Relaxed point defects in BeZn4O5 (Cmc21)

Each is one defect in a periodic cell, named by the atoms that it adds and removes. Nearby atoms may have rearranged, and its site needn't be the most stable one. Unless it was free, the lattice is the bulk crystal's, which may come from another functional.

Zn in place of one O atom (Be8O39Zn33, charge +4), loosely relaxed in r2SCAN:
80
Lattice="-7.9355 -2.6854 -4.9605 7.9355 2.6854 -4.9605 7.9355 -8.0563 0" pbc="T T T"
O 7.964 -5.962 -8.294
O 0.07 -3.282 -8.262
O 4.743 -6.309 -8.001
O 6.617 -3.676 -7.96
O 3.184 -3.608 -7.969
O 1.384 -0.947 -7.919
O -1.296 -0.923 -7.845
O 4.889 -0.902 -7.764
Zn 6.481 -6.94 -7.56
Zn -3.079 -1.715 -7.648
Zn 9.328 -7.076 -7.455
Be 7.962 -4.516 -7.478
Zn 1.507 -4.431 -7.463
Zn 4.867 -4.433 -7.461
Be 0.1 -1.851 -7.498
Zn 3.103 -1.76 -7.453
Zn 3.071 -7.092 -7.417
Zn 6.527 -1.927 -7.222
Zn 4.35 0.769 -6.977
O 0.016 -7.406 -5.807
O 7.972 -4.698 -5.804
O 0.062 -2.055 -5.791
O 7.91 0.663 -5.768
Zn -3.207 -3.859 -5.707
Zn -1.36 -0.741 -5.663
O 3.191 -7.127 -5.463
O 6.604 -6.95 -5.511
O 9.285 -7.039 -5.469
O 1.369 -4.405 -5.472
O 4.817 -4.361 -5.497
O 11.087 -4.383 -5.506
O 3.165 -1.656 -5.451
O 9.255 -1.675 -5.504
O 1.366 -9.733 -5.435
O -1.328 -4.32 -5.449
O -2.988 -1.809 -5.376
O 6.621 -1.708 -5.311
O 4.786 0.976 -5.162
Zn 3.106 -3.599 -5.051
Be 0.116 -3.541 -5.081
Zn 3.153 -9.012 -4.99
Be 0.052 -8.849 -4.983
Zn -1.398 -6.301 -4.973
Zn 1.476 -6.335 -4.997
Zn 4.839 -6.251 -4.983
Be 7.968 -6.152 -5.012
Zn 9.382 -3.586 -4.981
Zn 12.75 -3.54 -4.993
Zn 11.002 -0.957 -4.963
Zn 1.444 -0.867 -4.991
Zn 6.541 -3.681 -4.928
Zn -6.511 -3.547 -4.919
Be 7.963 -0.828 -4.949
Zn 6.536 1.829 -4.94
Zn 10.92 -6.178 -4.826
Zn 4.88 -1.017 -4.845
Zn -1.883 -2.695 -4.028
O 7.983 -5.964 -3.327
O -0.125 -3.233 -3.286
O 3.078 -3.63 -3.075
O 3.137 -9.013 -3.018
O 1.344 -6.363 -3.023
O 4.767 -6.287 -3.013
O 6.602 -3.68 -2.953
O 9.291 -3.629 -2.998
O 1.199 -0.947 -2.999
O 11.061 -6.34 -2.88
O 4.799 -1.001 -2.825
Zn 2.958 -1.764 -2.637
Zn 6.65 -1.79 -2.579
Zn 3.08 -7.116 -2.508
Zn 1.494 -4.544 -2.483
Be 7.986 -4.476 -2.506
Zn 4.793 -4.353 -2.523
Zn 9.328 -7.101 -2.432
Zn 6.491 -6.669 -2.384
Be 0.305 -2.024 -2.333
O 4.801 -4.329 -0.556
O 2.988 -1.773 -0.626
O 6.607 -7.042 -0.505

Zn in place of one O atom (Be8O39Zn33, charge -2), loosely relaxed in r2SCAN:
80
Lattice="-7.9355 -2.6854 -4.9605 7.9355 2.6854 -4.9605 7.9355 -8.0563 0" pbc="T T T"
O 7.875 -6.064 -8.264
O -0.021 -3.31 -8.267
O 4.737 -6.284 -8.043
O 6.597 -3.803 -7.96
O -1.363 -0.955 -7.976
O 1.234 -0.981 -7.982
O 3.081 -3.578 -7.912
O 5.019 -1.403 -7.914
Zn 3.361 1.136 -7.809
Zn 3.032 -7.137 -7.643
Zn 6.38 -7.115 -7.452
Be 7.908 -4.607 -7.476
Zn 1.406 -4.437 -7.455
Zn 4.792 -4.396 -7.464
Be -0.046 -1.847 -7.482
Zn 3.086 -1.59 -7.468
Zn 6.77 -1.958 -7.416
Zn 9.157 -7.137 -7.206
O -0.043 -7.38 -5.769
O 7.895 -4.759 -5.772
O -0.037 -2.043 -5.793
O 8.012 0.657 -5.786
O 3.082 -6.956 -5.698
O -3.149 -1.674 -5.747
O 4.936 0.957 -5.584
O 1.383 -9.658 -5.538
O 6.461 -7.026 -5.462
O -4.741 -4.357 -5.455
O 1.304 -4.377 -5.466
O 4.784 -4.364 -5.484
O 11.06 -4.374 -5.544
O 3.127 -1.718 -5.479
O 6.675 -1.711 -5.454
O -1.363 -4.341 -5.444
O 9.307 -1.681 -5.449
Zn 10.941 -6.379 -5.299
O 9.029 -7.166 -5.21
Zn 4.871 -0.958 -5.078
Be 0.013 -8.873 -5.007
Zn 3.186 -8.791 -4.994
Zn -1.477 -6.253 -4.964
Zn 1.408 -6.295 -4.966
Zn 3.057 -3.597 -5.004
Zn 9.349 -3.621 -5.023
Zn 12.77 -3.606 -5.049
Zn -6.436 -3.494 -4.973
Be -0.015 -3.503 -4.995
Zn -1.512 -0.907 -5.016
Be 7.977 -0.813 -4.972
Zn 6.588 1.792 -4.978
Zn 4.732 -6.258 -4.95
Be 7.795 -6.202 -4.903
Zn 6.492 -3.615 -4.927
Zn 1.411 -0.995 -4.919
Zn 11.023 -0.86 -4.915
Zn -3.1 -3.443 -4.841
O 11.041 -6.315 -3.27
O 0.072 -3.302 -3.293
O 7.825 -5.954 -3.249
O 4.827 -0.971 -3.116
O 1.263 -6.335 -2.979
O 4.709 -6.326 -2.977
O 3.164 -3.634 -3.025
O 9.193 -3.649 -3.033
O -1.077 -0.919 -3.04
O 6.556 -3.627 -2.948
O 1.488 -0.983 -2.927
Zn 4.786 0.944 -2.708
Zn 2.974 -7.316 -2.605
Zn 9.362 -7.074 -2.6
Zn 6.418 -7.134 -2.506
Zn 1.513 -4.452 -2.468
Zn 4.837 -4.453 -2.483
Be 7.877 -4.503 -2.486
Zn -2.456 -2.173 -2.533
Be 0.185 -1.817 -2.493
Zn 6.489 -1.712 -2.459
Zn 3.2 -1.752 -2.45
O 6.61 -7.051 -0.527
O 4.762 -4.371 -0.516

Zn in place of one O atom (Be8O39Zn33, charge -4), loosely relaxed in r2SCAN:
80
Lattice="-7.9355 -2.6854 -4.9605 7.9355 2.6854 -4.9605 7.9355 -8.0563 0" pbc="T T T"
O 7.815 -6.019 -8.318
O -0.027 -3.319 -8.249
O 4.756 -6.298 -7.999
O 6.573 -3.731 -7.945
O 3.101 -3.614 -7.904
O 1.29 -1.049 -7.925
O -1.258 -0.911 -7.925
O 4.976 -1.201 -7.845
Zn 3.03 -7.182 -7.716
Be 7.878 -4.583 -7.502
Zn 3.111 -1.622 -7.464
Zn 6.419 -7.11 -7.405
Zn 9.227 -7.092 -7.37
Zn 1.406 -4.443 -7.449
Zn 4.807 -4.417 -7.431
Be -0.019 -1.845 -7.436
Zn 6.702 -1.845 -7.436
O -3.106 -1.679 -5.911
O -0.088 -7.365 -5.79
O 3.046 -7.034 -5.753
O 7.862 -4.764 -5.805
O -0.022 -2.062 -5.761
O 8.089 0.653 -5.775
O 1.176 -9.718 -5.732
Zn 11.088 -6.394 -5.475
O 1.291 -4.413 -5.463
O 4.759 -4.409 -5.461
O 3.144 -1.755 -5.482
O 6.711 -1.744 -5.452
O 6.441 -7.05 -5.433
O -4.715 -4.381 -5.426
O -1.383 -4.306 -5.383
O 11.029 -4.301 -5.417
O 9.31 -1.691 -5.423
O 9.036 -7.149 -5.336
Zn 3.039 -8.967 -5.219
Be -0.069 -8.867 -5.079
O 5.086 0.873 -5.09
Zn 1.417 -6.351 -4.975
Zn 4.67 -6.342 -4.956
Be 7.789 -6.222 -4.954
Zn 3.033 -3.627 -4.97
Zn 9.283 -3.632 -4.997
Zn 12.76 -3.589 -5.006
Be -0.007 -3.505 -4.965
Zn 4.899 -1.067 -5.03
Zn -1.561 -0.957 -4.974
Zn 1.43 -0.961 -4.982
Be 7.991 -0.809 -4.962
Zn -1.484 -6.209 -4.949
Zn 6.468 -3.639 -4.935
Zn -6.336 -3.407 -4.9
Zn 11.025 -0.881 -4.907
Zn 6.761 1.845 -4.923
Zn -3.154 -3.311 -4.786
O 11.001 -6.343 -3.342
O 7.786 -5.95 -3.304
O 0.112 -3.318 -3.285
Zn 3.431 -9.467 -3.053
O 4.834 -1.072 -3.067
O 1.25 -6.34 -2.988
O 4.684 -6.279 -2.989
O 3.143 -3.662 -3.002
O 9.172 -3.654 -3.016
O 6.557 -3.611 -2.954
O 1.533 -1.026 -2.994
O -0.99 -0.923 -3.036
Zn 4.832 0.93 -2.901
Zn 9.321 -7.119 -2.741
Zn 2.99 -7.256 -2.48
Zn 6.369 -7.168 -2.541
Be 7.857 -4.51 -2.505
Zn 4.844 -4.43 -2.477
Be 0.227 -1.831 -2.505
Zn 1.492 -4.476 -2.443
Zn 3.197 -1.784 -2.412
Zn 6.503 -1.705 -2.391
Zn -2.531 -1.872 -2.186
O 6.534 -7.041 -0.547
O 4.777 -4.357 -0.505

Zn in place of one O atom (Be8O39Zn33, charge +3, atomic moments summing to 0.7 μB), loosely relaxed in r2SCAN:
80
Lattice="-7.9355 -2.6854 -4.9605 7.9355 2.6854 -4.9605 7.9355 -8.0563 0" pbc="T T T"
O 7.944 -6.011 -8.289
O -0.032 -3.28 -8.286
O 4.782 -6.308 -8.03
O 6.577 -3.685 -7.994
O 3.133 -3.633 -7.985
O 4.731 -0.73 -7.977
O 1.347 -0.949 -7.946
O -1.339 -0.932 -7.811
Zn 3.047 -6.953 -7.574
Be 7.917 -4.532 -7.492
Zn 1.405 -4.404 -7.481
Zn 4.829 -4.427 -7.47
Zn 6.543 -1.83 -7.52
Zn -3.069 -1.748 -7.512
Zn 9.25 -7.132 -7.414
Zn 6.457 -7.04 -7.426
Be -0.011 -1.843 -7.43
Zn 3.089 -1.779 -7.445
Zn 5.68 0.582 -6.825
O 0.002 -7.418 -5.823
O 7.91 -4.728 -5.825
O -0.017 -2.041 -5.772
O 7.841 0.675 -5.808
Zn 2.908 -8.843 -5.665
O 3.114 -6.975 -5.552
O 1.272 -9.792 -5.517
O 6.584 -7.058 -5.462
O 9.29 -7.06 -5.464
O 11.051 -4.456 -5.525
O 1.316 -4.353 -5.497
O 4.791 -4.386 -5.505
O 3.165 -1.713 -5.493
O 6.537 -1.655 -5.529
O 9.223 -1.683 -5.494
O -4.817 -4.408 -5.439
O -1.326 -4.399 -5.444
O -3.271 -1.676 -5.317
O 4.832 0.954 -5.184
Zn -3.065 -3.705 -5.105
Be -0.024 -8.869 -5.026
Zn -1.457 -6.341 -5.025
Zn 4.84 -6.27 -4.996
Zn 1.373 -6.245 -5.012
Be 7.905 -6.177 -5.004
Zn -6.527 -3.629 -4.983
Zn 3.068 -3.63 -5.012
Zn 6.496 -3.602 -4.997
Zn 9.332 -3.603 -5.03
Zn 12.752 -3.596 -5.036
Be 0.002 -3.512 -4.991
Zn 1.445 -0.952 -5.009
Zn 10.986 -0.964 -4.994
Zn -1.431 -0.906 -5.001
Be 7.899 -0.819 -5.005
Zn 11.008 -6.296 -4.895
Zn 4.818 -1.041 -4.789
Zn 6.582 1.904 -4.782
Zn -4.098 -1.687 -3.512
O 7.905 -5.996 -3.337
O -0.01 -3.323 -3.301
O 1.328 -6.379 -3.019
O 4.738 -6.421 -3.028
O 3.134 -3.684 -3.04
O 6.569 -3.677 -3.014
O 9.222 -3.629 -3.047
O -1.268 -0.961 -3.015
O 1.398 -1.016 -3.017
O 11.042 -6.297 -2.848
O 4.803 -0.974 -2.834
Zn 9.255 -7.185 -2.605
Be 0.094 -1.837 -2.563
Zn 3.037 -7.088 -2.509
Zn 6.48 -7.11 -2.501
Zn 4.837 -4.472 -2.549
Be 7.913 -4.525 -2.544
Zn 1.435 -4.449 -2.511
Zn 3.088 -1.83 -2.455
Zn 6.561 -1.792 -2.481
O 4.758 -4.399 -0.582
O 6.574 -7.04 -0.523

Zn in place of one O atom (Be8O39Zn33, charge -1, atomic moments summing to 0.7 μB), loosely relaxed in r2SCAN:
80
Lattice="-7.9355 -2.6854 -4.9605 7.9355 2.6854 -4.9605 7.9355 -8.0563 0" pbc="T T T"
O 7.866 -6.049 -8.275
O -0.036 -3.327 -8.278
O 4.727 -6.285 -8.084
O 6.596 -3.778 -7.974
O 4.999 -1.263 -7.972
O 1.211 -1.035 -8.005
O 3.099 -3.558 -7.924
O -1.392 -0.962 -7.914
Zn 3.357 1.115 -7.729
Zn 3.034 -7.105 -7.603
Zn 6.361 -7.094 -7.46
Be 7.916 -4.588 -7.486
Zn 1.42 -4.428 -7.472
Zn 4.798 -4.404 -7.485
Be -0.065 -1.878 -7.474
Zn 6.723 -1.932 -7.451
Zn -3.159 -1.749 -7.525
Zn 3.085 -1.59 -7.46
Zn 9.094 -7.226 -7.302
O -0.03 -7.389 -5.794
O 7.909 -4.752 -5.792
O -0.043 -2.037 -5.787
O 7.967 0.659 -5.796
O 3.101 -6.928 -5.667
O 11.057 -4.453 -5.628
O -3.213 -1.664 -5.573
O 1.378 -9.669 -5.498
O 6.513 -7.033 -5.478
O -4.766 -4.369 -5.475
O -1.345 -4.358 -5.459
O 1.31 -4.361 -5.486
O 4.791 -4.36 -5.511
O 3.138 -1.711 -5.47
O 6.643 -1.698 -5.479
O 9.296 -1.691 -5.458
O 4.899 0.968 -5.486
O 9.124 -7.125 -5.313
Zn 10.979 -6.381 -5.138
Zn 12.745 -3.629 -5.095
Be 0 -8.868 -5.009
Zn -1.471 -6.273 -4.983
Zn 1.393 -6.265 -4.986
Zn 4.782 -6.243 -4.968
Zn 3.063 -3.602 -5.017
Zn 6.5 -3.612 -4.968
Zn 9.376 -3.637 -5.045
Zn -6.46 -3.526 -4.988
Be -0.007 -3.502 -4.998
Zn 4.862 -0.962 -4.995
Zn -1.501 -0.9 -5.01
Be 7.958 -0.822 -4.986
Zn 3.096 -8.741 -4.923
Be 7.849 -6.192 -4.94
Zn -3.086 -3.525 -4.929
Zn 1.416 -0.979 -4.934
Zn 11.015 -0.875 -4.926
Zn 6.577 1.806 -4.917
O 7.874 -5.976 -3.28
O 0.067 -3.301 -3.3
O 11.052 -6.307 -3.153
O 9.213 -3.644 -3.055
O 1.28 -6.338 -2.996
O 4.757 -6.311 -3
O 6.571 -3.65 -2.985
O 3.16 -3.643 -3.038
O 4.825 -0.961 -3.035
O -1.109 -0.924 -3.047
O 1.461 -0.963 -2.945
Zn 3.027 -7.283 -2.692
Zn 6.452 -7.128 -2.512
Zn 9.366 -7.076 -2.537
Zn 1.501 -4.453 -2.48
Be 7.9 -4.511 -2.518
Zn 4.842 -4.438 -2.497
Be 0.169 -1.816 -2.511
Zn 3.162 -1.768 -2.476
Zn 6.51 -1.754 -2.474
Zn -2.412 -2.151 -2.383
O 6.609 -7.059 -0.53
O 4.758 -4.384 -0.527

Zn in place of one O atom (Be8O39Zn33, charge -3, atomic moments summing to 0.7 μB), loosely relaxed in r2SCAN:
80
Lattice="-7.9355 -2.6854 -4.9605 7.9355 2.6854 -4.9605 7.9355 -8.0563 0" pbc="T T T"
O 7.856 -6.045 -8.293
O -0.02 -3.313 -8.254
O 4.759 -6.297 -8.019
O 6.582 -3.768 -7.951
O 3.1 -3.592 -7.906
O 5.002 -1.286 -7.872
O 1.267 -1.004 -7.949
O -1.302 -0.93 -7.94
Zn 3.032 -7.165 -7.711
Be 7.893 -4.595 -7.493
Zn 1.413 -4.439 -7.453
Be -0.026 -1.844 -7.453
Zn 3.101 -1.595 -7.47
Zn 6.413 -7.111 -7.416
Zn 4.801 -4.415 -7.445
Zn 6.738 -1.901 -7.422
Zn 9.194 -7.116 -7.262
O -3.119 -1.682 -5.853
O -0.067 -7.366 -5.776
O 3.055 -6.977 -5.756
O 7.876 -4.767 -5.791
O -0.026 -2.052 -5.773
O 8.062 0.653 -5.777
O 1.26 -9.691 -5.67
O 1.301 -4.389 -5.467
O 4.773 -4.4 -5.467
O 11.041 -4.329 -5.461
O 3.139 -1.741 -5.487
O 6.445 -7.048 -5.435
Zn 11.028 -6.399 -5.425
O -4.727 -4.364 -5.437
O -1.376 -4.318 -5.406
O 6.699 -1.736 -5.445
O 9.314 -1.687 -5.433
O 9.026 -7.162 -5.26
O 5.034 0.904 -5.27
Zn 3.1 -8.877 -5.183
Be -0.03 -8.868 -5.051
Zn 1.415 -6.314 -4.969
Zn -1.48 -6.224 -4.954
Zn 3.05 -3.616 -4.988
Zn 9.302 -3.63 -5.005
Zn 12.765 -3.595 -5.026
Be -0.01 -3.504 -4.977
Zn 1.426 -0.983 -4.955
Zn 4.887 -1.032 -5.038
Zn -1.544 -0.945 -4.987
Be 7.99 -0.813 -4.963
Zn 4.685 -6.323 -4.949
Be 7.785 -6.215 -4.926
Zn 6.482 -3.635 -4.929
Zn -6.385 -3.44 -4.938
Zn 11.028 -0.869 -4.91
Zn 6.706 1.827 -4.937
Zn -3.128 -3.359 -4.802
O 11.022 -6.337 -3.324
O 7.795 -5.948 -3.279
O 0.095 -3.315 -3.288
O 4.831 -1.027 -3.08
Zn 3.397 -9.51 -3.015
O 1.248 -6.325 -2.984
O 4.698 -6.309 -2.976
O 3.157 -3.642 -3.012
O 9.178 -3.649 -3.024
O 1.497 -1.01 -2.967
O -1.058 -0.94 -3.025
O 6.555 -3.615 -2.948
Zn 4.815 0.94 -2.841
Zn 9.336 -7.099 -2.702
Zn 2.966 -7.269 -2.528
Zn 6.399 -7.158 -2.528
Zn 1.506 -4.456 -2.454
Be 7.865 -4.504 -2.492
Zn 4.841 -4.443 -2.48
Be 0.197 -1.832 -2.498
Zn 3.191 -1.757 -2.43
Zn 6.5 -1.704 -2.415
Zn -2.529 -2.037 -2.297
O 6.566 -7.043 -0.541
O 4.772 -4.361 -0.51

Be in place of one O atom (Be9O39Zn32, charge +2), loosely relaxed in r2SCAN:
80
Lattice="-7.9355 -2.6854 -4.9605 7.9355 2.6854 -4.9605 7.9355 -8.0563 0" pbc="T T T"
Be 3.081 -1.085 -8.836
O 7.994 -5.991 -8.281
O 0.039 -3.316 -8.279
O 1.686 -0.963 -8.074
O 4.467 -0.94 -8.084
O 4.824 -6.385 -7.988
O 3.161 -3.665 -7.99
O -1.24 -0.97 -8
O 6.587 -3.618 -7.943
Zn 9.593 -6.975 -7.554
Zn 6.583 -7.108 -7.478
Zn 1.448 -4.491 -7.467
Zn 4.882 -4.505 -7.482
Be 7.952 -4.504 -7.482
Be 0.024 -1.878 -7.497
Zn 6.376 -1.693 -7.495
Zn 3.105 -7.141 -7.435
Zn -3.032 -1.625 -7.437
Zn 3.127 -2.123 -6.904
O 0.004 -7.397 -5.815
O 7.936 -4.703 -5.812
O 0.055 -2.007 -5.823
O 7.829 0.616 -5.816
O 9.291 -7.046 -5.577
O 11.093 -4.397 -5.573
O 4.728 0.957 -5.599
O 1.405 -9.671 -5.453
O 3.158 -7.099 -5.47
O 6.617 -7.052 -5.494
O -1.253 -4.395 -5.507
O 1.393 -4.354 -5.464
O 4.755 -4.381 -5.501
O 6.53 -1.676 -5.493
O 9.238 -1.683 -5.459
O -3.166 -1.638 -5.456
O -4.826 -4.272 -5.347
Zn -2.915 -3.539 -5.279
O 3.144 -1.706 -5.108
Be 0.019 -8.848 -5.004
Zn -1.406 -6.304 -4.97
Zn 1.435 -6.292 -4.998
Zn 4.875 -6.29 -4.992
Zn 11.001 -6.26 -4.987
Be 7.946 -6.178 -5.046
Zn 6.493 -3.614 -5.015
Zn 9.389 -3.612 -5.007
Zn 12.793 -3.616 -5.004
Be 0.05 -3.505 -5.008
Zn 10.995 -0.951 -5.032
Zn -1.406 -0.888 -4.986
Be 7.906 -0.837 -5.006
Zn 6.397 1.781 -5.024
Zn 1.38 -0.825 -4.912
Zn 3.1 -3.718 -4.753
Zn 4.892 -0.835 -4.835
Zn 3.11 -8.897 -4.705
O 7.952 -6.014 -3.346
O -0.061 -3.322 -3.325
O 1.364 -6.355 -3.007
O 4.771 -6.346 -3.014
O 11.117 -6.339 -3.049
O 6.589 -3.688 -3.023
O 9.295 -3.691 -3.012
O -1.456 -1.014 -3.004
O 1.262 -0.938 -2.908
O 3.121 -3.617 -2.808
O 4.824 -0.901 -2.835
Zn 3.09 -7.274 -2.576
Zn -3.338 -1.606 -2.609
Zn 6.515 -7.126 -2.54
Zn 9.398 -7.033 -2.488
Zn 1.363 -4.46 -2.475
Be 7.939 -4.538 -2.545
Be -0.11 -1.863 -2.532
Zn 6.565 -1.802 -2.549
Zn 3.051 -1.683 -2.543
Zn 4.866 -4.47 -2.447
O 6.633 -7.062 -0.538
O 4.798 -4.374 -0.481
Zn 1.182 -0.815 -0.281

Be in place of one O atom (Be9O39Zn32, charge +4), loosely relaxed in r2SCAN:
80
Lattice="-7.9355 -2.6854 -4.9605 7.9355 2.6854 -4.9605 7.9355 -8.0563 0" pbc="T T T"
Zn 3.335 -3.748 -9.37
O 7.862 -5.989 -8.327
O 0.015 -3.313 -8.315
O 4.655 -1.047 -8.06
O 4.739 -6.272 -7.994
O 6.548 -3.647 -7.978
O -1.376 -0.961 -7.968
O 1.317 -0.965 -7.966
Zn 3.026 -7.101 -7.562
Be -0.017 -1.849 -7.552
Zn 6.445 -7.075 -7.533
Zn 9.275 -7.079 -7.516
Be 7.876 -4.533 -7.512
O 3.105 -3.66 -7.535
Zn 6.382 -1.761 -7.476
Zn -3.149 -1.698 -7.512
Zn 4.466 0.743 -7.474
Zn 1.307 -4.46 -7.344
Zn 4.943 -4.487 -7.255
Zn 2.974 -1.709 -7.301
O -0.046 -7.432 -5.86
O -0.052 -2.051 -5.855
O 7.904 -4.684 -5.835
O 7.929 0.677 -5.83
O 3.129 -7.064 -5.592
O 9.447 -1.521 -5.565
O 4.792 0.993 -5.61
O 1.302 -9.767 -5.497
O 6.553 -7.054 -5.491
O 9.234 -7.021 -5.535
O -1.407 -4.378 -5.494
O 11.053 -4.379 -5.492
O -3.216 -1.777 -5.483
O 6.669 -1.677 -5.518
Zn -1.538 -0.895 -5.422
O 1.252 -4.381 -5.312
O 4.779 -4.349 -5.307
O 3.103 -1.628 -5.289
Zn 3.028 -8.932 -5.067
Zn 1.41 -6.391 -5.062
Zn -3.211 -3.709 -5.114
Zn 3.031 -3.599 -5.106
Zn 9.352 -3.528 -5.079
Zn 1.267 -0.836 -5.072
Be -0.026 -8.889 -5.021
Zn -1.445 -6.307 -5.01
Zn 4.794 -6.299 -4.99
Zn 10.982 -6.277 -5.019
Be 7.915 -6.154 -5.049
Zn -6.481 -3.582 -4.977
Zn 12.757 -3.598 -4.997
Be -0.139 -3.473 -5.024
Zn 4.954 -0.881 -5.014
Be 7.972 -0.798 -5.017
Zn 6.473 1.792 -5.013
Zn 6.54 -3.572 -4.944
O 7.914 -5.943 -3.376
O -0.185 -3.209 -3.326
O 3.042 -8.958 -3.099
O 1.291 -6.418 -3.06
O 11.019 -6.343 -3.056
O 9.223 -3.595 -3.069
O 1.157 -0.918 -3.053
O 4.695 -6.247 -3.023
Zn 1.203 -4.558 -2.974
O 6.54 -3.632 -2.971
Zn 3.027 -1.468 -3.012
O 4.814 -0.903 -3.039
O 2.912 -3.508 -2.851
Be 7.916 -4.459 -2.569
Zn 4.752 -4.324 -2.566
Zn 3.039 -7.104 -2.488
Zn 9.289 -7.057 -2.504
Zn 6.499 -1.724 -2.517
Zn 6.434 -6.666 -2.43
Be 0.209 -1.992 -2.424
Be 2.476 -3.236 -1.383
O 6.561 -7.067 -0.568
O 4.732 -4.37 -0.563
O 3.02 -1.978 -0.635

Be in place of one O atom (Be9O39Zn32, charge -2), loosely relaxed in r2SCAN:
80
Lattice="-7.9355 -2.6854 -4.9605 7.9355 2.6854 -4.9605 7.9355 -8.0563 0" pbc="T T T"
O 0.011 -3.295 -8.326
O 7.938 -6.029 -8.239
O 4.932 -1.218 -8.122
O 4.749 -6.326 -7.973
O 3.108 -3.595 -7.96
O -1.378 -0.972 -8.023
O 1.278 -0.922 -7.992
O 6.6 -3.728 -7.946
Zn 6.472 -7.104 -7.493
Be 7.917 -4.558 -7.455
Zn 1.425 -4.429 -7.463
Zn 4.812 -4.417 -7.473
Be -0.002 -1.831 -7.545
Zn 6.626 -1.817 -7.467
Zn -3.128 -1.729 -7.502
Zn 3.088 -1.624 -7.535
Zn 3.064 -7.142 -7.401
Zn 9.462 -7.012 -7.341
Be 11.626 -6.739 -7.019
O 0.042 -2.074 -5.865
O -0.01 -7.431 -5.767
O 7.898 -4.722 -5.753
O 7.904 0.678 -5.831
O 4.607 1.082 -5.698
O -4.829 -4.416 -5.551
O -1.267 -4.42 -5.561
O -3.02 -1.81 -5.561
O 6.484 -6.996 -5.49
O 1.358 -4.417 -5.478
O 4.773 -4.423 -5.496
O 3.151 -1.703 -5.542
O 6.588 -1.655 -5.487
O 9.244 -1.661 -5.499
O 1.428 -9.693 -5.395
O 3.121 -7.222 -5.438
O 11.03 -4.288 -5.405
O 9.052 -7.14 -5.301
Zn -1.321 -0.84 -5.179
Zn -3.064 -3.781 -5.148
Zn 4.828 -0.833 -5.12
Zn 6.403 1.74 -5.071
Be 0.036 -8.898 -4.961
Zn -1.421 -6.303 -4.969
Zn 1.45 -6.333 -4.963
Zn 10.759 -6.198 -4.956
Zn -6.512 -3.565 -4.991
Zn 3.085 -3.587 -5.025
Zn 6.45 -3.583 -4.98
Zn 12.782 -3.589 -4.989
Be 0.033 -3.534 -5.046
Zn 1.453 -0.96 -4.962
Zn 10.995 -0.918 -4.965
Be 7.93 -0.788 -5.03
Zn 4.743 -6.3 -4.898
Be 7.818 -6.187 -4.931
Zn 9.298 -3.557 -4.947
Zn 3.214 -9.018 -4.518
O 0.048 -3.306 -3.361
Zn -2.776 -1.942 -3.345
O 7.871 -5.998 -3.244
O -1.134 -0.939 -3.142
O 4.815 -0.921 -3.131
O 1.289 -6.342 -2.974
O 11.039 -6.33 -3.042
O 6.577 -3.665 -2.991
O 9.24 -3.673 -2.957
O 3.162 -3.648 -3.047
O 1.421 -0.971 -2.961
O 4.689 -6.368 -2.92
Be 0.084 -1.831 -2.557
Zn 3.148 -1.757 -2.555
Zn 6.514 -1.738 -2.59
Zn 6.425 -7.164 -2.509
Zn 4.837 -4.467 -2.488
Be 7.898 -4.534 -2.482
Zn 1.474 -4.441 -2.522
Zn 2.941 -7.315 -2.439
Zn 9.346 -7.108 -2.428
O 6.611 -7.077 -0.507
O 4.787 -4.365 -0.513

Be in place of one O atom (Be9O39Zn32, charge -4), loosely relaxed in r2SCAN:
80
Lattice="-7.9355 -2.6854 -4.9605 7.9355 2.6854 -4.9605 7.9355 -8.0563 0" pbc="T T T"
O 7.812 -6.019 -8.311
O -0.031 -3.339 -8.25
O 4.741 -6.299 -7.999
O 1.246 -1.062 -7.954
O 6.586 -3.709 -7.938
O 3.115 -3.553 -7.9
O 4.991 -1.097 -7.867
O -1.297 -0.927 -7.907
Zn 3.041 -7.224 -7.647
Be 7.897 -4.578 -7.497
Zn 1.435 -4.436 -7.464
Zn 4.808 -4.41 -7.459
Zn 3.112 -1.517 -7.473
Zn 6.419 -7.109 -7.409
Zn 9.274 -7.087 -7.422
Be -0.036 -1.863 -7.442
Zn 6.68 -1.811 -7.439
O -0.079 -7.365 -5.792
O 7.869 -4.759 -5.801
O -0.023 -2.073 -5.762
O -3.137 -1.652 -5.842
O 8.086 0.65 -5.775
O 1.222 -9.695 -5.681
O 3.057 -7.092 -5.693
Zn 11.077 -6.423 -5.524
O -4.711 -4.378 -5.459
O 1.308 -4.417 -5.473
O 4.764 -4.409 -5.481
O 11.042 -4.331 -5.498
O 3.146 -1.74 -5.487
O 6.701 -1.74 -5.453
O 9.019 -7.158 -5.361
O 6.44 -7.046 -5.433
O -1.373 -4.32 -5.397
O 9.317 -1.704 -5.421
Be -0.054 -8.867 -5.069
O 5.088 0.894 -5.146
Zn 1.426 -6.348 -4.974
Zn 4.676 -6.33 -4.962
Be 7.803 -6.224 -4.959
Zn 9.329 -3.66 -5.006
Zn 3.046 -3.608 -4.992
Zn 12.74 -3.612 -5.017
Be 0.004 -3.516 -4.967
Zn -1.536 -0.953 -4.994
Zn 4.896 -1.021 -5.039
Zn 1.427 -0.95 -4.984
Be 7.992 -0.819 -4.968
Zn 3.081 -8.971 -4.905
Zn -1.476 -6.226 -4.946
Zn 6.473 -3.636 -4.943
Zn -6.338 -3.419 -4.915
Zn 11.026 -0.863 -4.906
Zn 6.745 1.829 -4.916
Zn -3.142 -3.331 -4.819
O 11.003 -6.345 -3.372
O 7.815 -5.956 -3.3
O 0.126 -3.327 -3.288
O 4.825 -1.042 -3.063
O 1.29 -6.373 -2.993
O 4.711 -6.291 -3
O 3.148 -3.66 -3.017
O 9.201 -3.658 -3.013
O 6.556 -3.628 -2.96
O 1.491 -1.01 -2.992
O -1.058 -0.946 -3.028
Be 3.314 -9.516 -2.911
Zn 4.8 0.945 -2.849
Zn 9.358 -7.1 -2.682
Zn 3.055 -7.42 -2.573
Zn 6.403 -7.154 -2.541
Be 7.871 -4.511 -2.51
Zn 4.833 -4.449 -2.468
Be 0.188 -1.839 -2.5
Zn 1.506 -4.508 -2.445
Zn 3.172 -1.771 -2.446
Zn 6.491 -1.722 -2.409
Zn -2.726 -1.718 -2.287
O 6.547 -7.042 -0.545
O 4.777 -4.366 -0.496
